Relaxed point defects in ScHf2N2 (Immm)

Each is one defect in a periodic cell, named by the atoms that it adds and removes. Nearby atoms may have rearranged, and its site needn't be the most stable one. Unless it was free, the lattice is the bulk crystal's, which may come from another functional.

V in place of one Sc atom (Hf20N20Sc9V, net moment 0.5 μB), relaxed in r2SCAN:
50
Lattice="-3.2463 8.8859 0 -4.8695 -6.6644 -4.8682 -8.1159 -2.2215 4.8682" pbc="T T T"
N -6.473 -6.666 -3.275
N -6.511 2.222 -3.275
N -6.494 -2.223 -3.25
Hf -6.481 -4.448 -3.147
Hf -9.733 0.003 -3.147
Hf -6.499 0.003 -3.148
Hf -6.497 4.444 -3.144
Hf -8.11 -6.664 -1.757
Hf -11.361 -2.215 -1.75
Hf -8.111 -2.22 -1.765
Hf -4.871 -2.22 -1.756
Hf -8.115 2.219 -1.8
Hf -4.875 2.22 -1.759
N -4.87 -4.451 -1.644
N -11.361 -4.438 -1.622
N -8.106 -4.442 -1.627
N -11.352 0.003 -1.628
N -8.117 0.006 -1.642
N -4.88 0.003 -1.626
N -4.882 4.438 -1.631
Sc -12.98 -4.414 0.005
Sc -9.731 -4.436 0.005
Sc -6.493 -4.443 0
Sc -12.981 -0.001 -0.001
Sc -9.739 0.001 0.001
Sc -6.493 -0.001 -0.001
Sc -3.251 0.001 0.001
V 0 0 0
Sc -6.501 4.436 -0.005
Sc -3.252 4.414 -0.005
N -11.35 -4.438 1.631
N -11.352 -0.003 1.626
N -8.115 -0.006 1.642
N -4.88 -0.003 1.628
N -8.125 4.442 1.627
N -4.871 4.438 1.622
N -11.362 4.451 1.644
Hf -11.357 -2.22 1.759
Hf -8.116 -2.219 1.8
Hf -11.361 2.22 1.756
Hf -8.121 2.22 1.765
Hf -4.871 2.215 1.75
Hf -8.122 6.664 1.757
Hf -9.734 -4.444 3.144
Hf -9.733 -0.003 3.148
Hf -6.499 -0.003 3.147
Hf -9.751 4.448 3.147
N -9.738 2.223 3.25
N -9.72 -2.222 3.275
N -9.758 6.666 3.275

V in place of one Hf atom (Hf19N20Sc10V, net moment 1.1 μB), relaxed in r2SCAN:
50
Lattice="-3.2463 8.8859 0 -4.8695 -6.6644 -4.8682 -8.1159 -2.2215 4.8682" pbc="T T T"
Sc -4.87 -6.659 -4.862
N -6.501 -6.663 -3.249
N -6.493 -2.223 -3.229
N -6.484 2.218 -3.247
Hf -6.468 -4.47 -3.101
Hf -9.716 0.028 -3.11
Hf -6.516 0.026 -3.104
Hf -6.519 4.412 -3.104
V -8.117 2.222 -1.876
Hf -8.105 -6.662 -1.743
Hf -11.362 -2.216 -1.744
Hf -8.112 -2.213 -1.738
Hf -4.872 -2.229 -1.736
Hf -4.88 2.221 -1.742
N -11.366 -4.441 -1.614
N -8.096 -4.442 -1.623
N -11.347 0.011 -1.633
N -8.118 0.045 -1.629
N -4.884 0 -1.629
N -8.115 4.399 -1.623
N -4.889 4.432 -1.621
Sc -9.742 -4.456 0.008
Sc -12.989 -4.447 0.01
Sc -12.985 0.004 -0.006
Sc -9.726 0.049 -0.004
Sc -6.506 0.049 -0.005
Sc -3.247 0.009 -0.003
Sc -9.723 4.394 0
Sc -6.503 4.4 0.001
Sc -3.245 4.436 0.012
N -11.37 -4.457 1.633
N -11.369 -0.003 1.625
N -8.116 0.007 1.608
N -4.863 0.003 1.623
N -11.364 4.441 1.627
N -8.11 4.437 1.609
N -4.865 4.455 1.636
Hf -11.361 -2.223 1.749
Hf -8.117 -2.224 1.743
Hf -8.114 2.222 1.748
Hf -8.118 6.668 1.743
Hf -11.358 2.219 1.76
Hf -4.873 2.224 1.761
Hf -9.744 -4.448 3.122
Hf -9.741 -0.002 3.117
Hf -6.49 -0.001 3.115
Hf -9.735 4.444 3.121
N -9.737 -2.222 3.242
N -6.495 -2.22 3.24
N -9.735 2.221 3.256

V in place of one N atom (Hf20N19Sc10V), relaxed in r2SCAN:
50
Lattice="-3.2463 8.8859 0 -4.8695 -6.6644 -4.8682 -8.1159 -2.2215 4.8682" pbc="T T T"
N -6.587 -6.67 -3.212
N -6.494 -2.267 -3.232
Hf -9.696 -0.003 -3.161
Hf -6.48 -4.453 -3.108
Hf -6.494 -0.094 -3.096
Hf -6.498 4.533 -3.103
Hf -11.334 -2.221 -1.767
Hf -8.099 2.22 -1.786
Hf -4.879 2.235 -1.802
Hf -8.118 -6.655 -1.732
Hf -8.112 -2.248 -1.724
Hf -4.879 -2.227 -1.698
N -11.241 0 -1.695
N -8.111 -4.458 -1.599
N -11.359 -4.444 -1.612
N -8.112 -0.03 -1.603
N -4.873 -0.012 -1.596
N -8.125 4.453 -1.583
N -4.847 4.478 -1.621
Sc -12.621 0.009 -0.088
Sc -0.355 0.008 -0.081
Sc -12.988 -4.442 0.028
Sc -9.724 -4.376 0.009
Sc -9.659 -0.008 0.008
Sc -3.318 0.007 0.01
Sc -3.243 4.388 0.018
Sc -6.491 4.453 0.005
Sc -6.489 -0.046 0.055
Sc -9.73 4.481 0.06
V -14.607 -0.004 0.877
N -11.364 -4.389 1.632
N -11.258 0.017 1.643
N -4.855 4.436 1.602
Hf -11.401 -2.202 1.717
N -8.097 0.016 1.657
N -4.874 0.011 1.663
N -11.354 4.447 1.664
N -8.107 4.434 1.655
Hf -8.068 -2.221 1.788
Hf -11.348 2.247 1.751
Hf -8.104 2.233 1.784
Hf -4.877 2.215 1.771
Hf -8.144 6.658 1.786
Hf -9.745 -4.426 3.11
Hf -9.727 0.014 3.124
N -9.848 -2.198 3.181
Hf -6.486 -0.041 3.264
N -9.733 2.23 3.254
Hf -9.728 4.494 3.268
N -9.731 6.667 3.474
